Relaxed surfaces of HfAs2 (Pnma)

Miller indices refer to the conventional cell with roughly a = 6.8 Å, b = 3.7 Å, c = 9.0 Å. A slab's termination, or an adsorbate's site, needn't be the most stable one. Unless it was free, the lattice is the bulk crystal's, which may come from another functional.

A (001) slab (8 As and 4 Hf atoms), relaxed in r2SCAN with the first 4 atoms held:
12
Lattice="3.6966 0 0 0 6.8011 0 0 0 23.0266" pbc="T T F"
Hf 0.924 4.939 10.914
As 2.772 2.845 11.039
As 0.924 0.804 11.988
As 2.772 5.997 12.744
As 2.772 2.424 7.426
As 0.924 4.024 8.051
As 2.772 6.167 9.289
Hf 0.924 1.502 9.393
Hf 2.772 1.732 13.972
As 0.924 3.608 14.628
Hf 2.772 5.395 15.245
As 0.924 0.446 15.642

A (001) slab (8 As and 4 Hf atoms), relaxed in r2SCAN with the first 6 atoms held:
12
Lattice="3.6966 0 0 0 6.8011 0 0 0 23.0266" pbc="T T F"
As 2.772 2.424 6.176
As 0.924 4.024 6.801
As 2.772 6.167 8.039
Hf 0.924 1.502 8.143
Hf 0.924 4.939 9.664
As 2.772 2.845 9.789
As 0.924 0.917 10.787
As 2.772 5.956 11.476
Hf 2.772 1.692 12.792
As 0.924 3.56 13.439
Hf 2.772 5.35 13.986
As 0.924 0.395 14.427

A (001) slab (8 As and 4 Hf atoms), relaxed in r2SCAN with the first 6 atoms held:
12
Lattice="3.6966 0 0 0 6.8011 0 0 0 23.0266" pbc="T T F"
As 0.924 0.446 6.135
Hf 2.772 5.395 6.532
As 0.924 3.608 7.149
Hf 2.772 1.732 7.804
As 2.772 5.997 9.033
As 0.924 0.804 9.789
As 2.772 2.851 10.585
Hf 0.924 5.023 11.081
Hf 0.924 1.576 12.352
As 2.772 6.292 12.567
As 0.924 4.019 13.787
As 2.772 2.439 14.379

A (001) slab with F added as an adsorbate (16 As, 1 F and 8 Hf atoms), relaxed in r2SCAN with the first 12 atoms held:
25
Lattice="-7.3932 0 0 -3.6966 -6.8011 0 0 0 23.0266" pbc="T T F"
As -8.317 -4.378 6.176
As -4.621 -4.378 6.176
As -6.469 -2.777 6.801
As -2.772 -2.777 6.801
As -4.621 -0.634 8.039
As -0.924 -0.634 8.039
Hf -10.166 -5.299 8.143
Hf -6.469 -5.299 8.143
Hf -6.469 -1.862 9.664
Hf -2.772 -1.862 9.664
As -8.317 -3.956 9.789
As -4.621 -3.956 9.789
As -10.136 -5.931 10.766
As -6.499 -5.931 10.766
As -4.621 -0.823 11.527
As -0.924 -0.787 11.454
Hf -4.621 -4.998 12.648
Hf -8.317 -5.023 12.725
As -6.469 -3.023 13.105
As -2.773 -3.023 13.105
Hf -0.924 -1.31 13.981
Hf -4.621 -1.367 14.273
As -10.195 -6.229 14.378
As -6.44 -6.229 14.378
F -4.621 -1.999 16.062

A (001) slab (16 As and 8 Hf atoms), relaxed in r2SCAN with the first 12 atoms held:
24
Lattice="-7.3932 0 0 -3.6966 -6.8011 0 0 0 23.0266" pbc="T T F"
As -8.317 -4.378 6.176
As -4.621 -4.378 6.176
As -6.469 -2.777 6.801
As -2.772 -2.777 6.801
As -4.621 -0.634 8.039
As -0.924 -0.634 8.039
Hf -10.166 -5.299 8.143
Hf -6.469 -5.299 8.143
Hf -6.469 -1.862 9.664
Hf -2.772 -1.862 9.664
As -8.317 -3.956 9.789
As -4.621 -3.956 9.789
As -10.165 -5.885 10.788
As -6.47 -5.885 10.788
As -4.621 -0.843 11.476
As -0.924 -0.843 11.476
Hf -8.317 -5.113 12.796
Hf -4.621 -5.112 12.797
As -6.469 -3.247 13.455
As -2.773 -3.247 13.455
Hf -4.621 -1.453 13.987
Hf -0.924 -1.457 13.985
As -10.166 -6.413 14.425
As -6.468 -6.413 14.425
